Relaxed crystal structures

GeBrCl (P3m1), relaxed in r2SCAN:
{"group": "P3m1", "cell": {"a": 3.968, "c": 6.359}, "sites": [["Ge", "1a", 0, 0, 0], ["Cl", "1b", "1/3", "2/3", 0.2265], ["Br", "1c", "2/3", "1/3", 0.7434]]}

GeClF (Pnma), relaxed in r2SCAN:
{"group": "Pnma", "cell": {"a": 9.786, "b": 5.469, "c": 4.841}, "sites": [["Ge", "4c", 0.0923, 0.25, 0.2301], ["Cl", "4c", 0.2789, 0.25, 0.9388], ["F", "4a", 0, 0, 0]]}

GeClF (P213), relaxed in r2SCAN:
{"group": "P2_13", "cell": {"a": 9.393}, "sites": [["Ge", "4a", 0.0451, 0.0451, 0.0451], ["Ge", "4a", 0.5549, 0.5549, 0.5549], ["Ge", "4a", 0.7954, 0.7954, 0.7954], ["F", "12b", 0.9918, 0.2322, 0.1123], ["Cl", "12b", 0.8501, 0.7323, 0.0306]]}

GeSeS (P-3m1), relaxed in r2SCAN:
{"group": "P-3m1", "cell": {"a": 11.406, "c": 6.615}, "sites": [["Ge", "6i", 0.4354, 0.5646, 0.8746], ["Se", "6i", 0.4509, 0.5491, 0.2331], ["S", "6i", 0.2243, 0.7757, 0.7576]]}

GeSeS (I-42d), relaxed in PBEsol:
{"group": "I-42d", "cell": {"a": 11.314, "c": 18.822}, "sites": [["Ge", "16e", 0.0965, 0.1228, 0.0639], ["S", "16e", -0.0291, 0.2328, 0.0011], ["Se", "8c", 0, 0, 0.1473], ["Se", "8d", 0.2264, 0.25, 0.125]]}

GeSeS (C2), relaxed in r2SCAN:
{"group": "I2", "cell": {"a": 8.951, "b": 14.609, "c": 8.738, "beta": 90.13}, "sites": [["Ge", "4c", 0.1851, 0.0847, 0.0786], ["Ge", "4c", 0.9256, 0.9198, 0.184], ["Ge", "2b", 0.5, 0.2493, 0], ["S", "4c", 0.274, 0.0027, 0.884], ["S", "4c", 0.1147, 1.0006, 0.2803], ["S", "2a", 0, 0.8243, 0], ["Se", "2a", 0, 0.1902, 0], ["Se", "4c", 0.3821, 0.1656, 0.1976], ["Se", "4c", 0.8083, 0.8334, 0.3776]]}

GeSeS (P21/c), relaxed in r2SCAN:
{"group": "P2_1/c", "cell": {"a": 6.809, "b": 16.84, "c": 12.134, "beta": 90.18}, "sites": [["Ge", "4e", 0.1564, 0.1535, 0.2864], ["Ge", "4e", 0.1793, 0.6917, 0.7727], ["Ge", "4e", 0.3224, 0.156, 0.7264], ["Ge", "4e", 0.3413, 0.5028, 0.7105], ["Se", "4e", 0.1848, 0.6791, 0.1975], ["Se", "4e", 0.2282, 0.0367, 0.3877], ["Se", "4e", 0.2666, 0.1135, 0.1093], ["Se", "4e", 0.3168, 0.0277, 0.8053], ["S", "4e", 0.0731, 0.1773, 0.6104], ["S", "4e", 0.1746, 0.6047, 0.6345], ["S", "4e", 0.3274, 0.2453, 0.8617], ["S", "4e", 0.4253, 0.6688, 0.8902]]}

GeSeS (Cc), relaxed in r2SCAN:
{"group": "Cc", "cell": {"a": 7.233, "b": 23.675, "c": 6.923, "beta": 121.14}, "sites": [["Ge", "4a", 0, 0.8766, 0], ["Ge", "4a", 0.1273, 0.0138, 0.2531], ["Ge", "4a", 0.8827, 0.7375, 0.7465], ["Se", "4a", 0.8339, 0.9501, 0.0907], ["Se", "4a", 0.7442, 0.8027, 0.8999], ["Se", "4a", 0.3306, 0.8552, 0.3362], ["S", "4a", 0.0068, 0.8975, 0.6875], ["S", "4a", 0.351, 0.0024, 0.122], ["S", "4a", 0.2349, 0.7509, 0.8737]]}
